Relaxed structures: Cu(111) on YF3(010) (β-YF3 structure)

The metal film is strained to fit the substrate, and the learned potential PET-MAD placed it. DFT then relaxed the substrate's upper half and the film's two nearest planes, with the rest of the film rigid.

The substrate's slab alone (48 F and 16 Y atoms), relaxed in r2SCAN+rVV10:
64
Lattice="4.3468 0 0 0 12.7287 0 0 0 32.3416" pbc="T T F"
F 3.74 1.011 5.5
F 2.777 4.194 5.5
F 3.74 7.376 5.5
F 2.777 10.558 5.5
F 1.718 0.136 6.714
F 0.452 3.318 6.714
F 1.718 6.5 6.714
F 0.452 9.683 6.714
Y 2.52 2.38 6.757
Y 3.997 5.563 6.757
Y 2.52 8.745 6.757
Y 3.997 11.927 6.757
F 3.788 1.054 8.074
F 2.729 4.236 8.074
F 3.788 7.418 8.074
F 2.729 10.6 8.074
F 1.644 2.139 8.891
F 0.527 5.321 8.892
F 1.644 8.503 8.891
F 0.527 11.685 8.892
Y 0.281 0.831 10.19
F 3.969 3.042 10.198
Y 1.89 4.013 10.191
F 2.55 6.225 10.197
Y 0.281 7.196 10.19
F 3.969 9.407 10.198
Y 1.89 10.378 10.191
F 2.55 12.589 10.197
F 1.66 2.126 11.468
F 0.514 5.308 11.468
F 1.66 8.49 11.468
F 0.514 11.672 11.468
F 3.833 1.056 12.332
F 2.687 4.239 12.332
F 3.833 7.421 12.332
F 2.687 10.603 12.332
F 1.796 0.137 13.6
Y 2.455 2.349 13.607
F 0.376 3.32 13.6
Y 4.064 5.531 13.607
F 1.796 6.502 13.6
Y 2.455 8.713 13.607
F 0.376 9.684 13.6
Y 4.064 11.895 13.607
F 3.817 1.04 14.906
F 2.7 4.222 14.906
F 3.817 7.404 14.906
F 2.7 10.586 14.906
F 1.614 2.123 15.72
F 0.556 5.306 15.72
F 1.614 8.488 15.72
F 0.556 11.67 15.72
Y 0.347 0.795 17.037
Y 1.823 3.978 17.036
Y 0.347 7.16 17.037
Y 1.823 10.342 17.036
F 3.891 3.04 17.08
F 2.625 6.222 17.08
F 3.891 9.405 17.08
F 2.625 12.587 17.08
F 1.566 2.165 18.293
F 0.604 5.347 18.293
F 1.566 8.529 18.293
F 0.604 11.711 18.293

The strained film alone (40 Cu atoms), relaxed in r2SCAN+rVV10:
40
Lattice="4.3468 0 0 0 12.7287 0 0 0 32.3416" pbc="T T F"
Cu 1.608 0.21 20.545
Cu 3.781 1.483 20.545
Cu 1.608 2.756 20.545
Cu 3.781 4.029 20.545
Cu 1.608 5.302 20.545
Cu 3.781 6.575 20.545
Cu 1.608 7.847 20.545
Cu 3.781 9.12 20.545
Cu 1.608 10.393 20.545
Cu 3.781 11.666 20.545
Cu 3.066 0.21 22.581
Cu 0.893 1.482 22.581
Cu 3.066 2.755 22.581
Cu 0.893 4.028 22.581
Cu 3.066 5.301 22.581
Cu 0.893 6.574 22.581
Cu 3.066 7.847 22.581
Cu 0.893 9.12 22.581
Cu 3.066 10.393 22.581
Cu 0.893 11.665 22.581
Cu 0.178 0.21 24.626
Cu 2.352 1.483 24.626
Cu 0.178 2.756 24.626
Cu 2.352 4.029 24.626
Cu 0.178 5.302 24.626
Cu 2.352 6.575 24.626
Cu 0.178 7.848 24.626
Cu 2.352 9.12 24.626
Cu 0.178 10.393 24.626
Cu 2.352 11.666 24.626
Cu 1.627 0.21 26.682
Cu 3.8 1.483 26.682
Cu 1.627 2.756 26.682
Cu 3.8 4.029 26.682
Cu 1.627 5.302 26.682
Cu 3.8 6.575 26.682
Cu 1.627 7.848 26.682
Cu 3.8 9.12 26.682
Cu 1.627 10.393 26.682
Cu 3.8 11.666 26.682
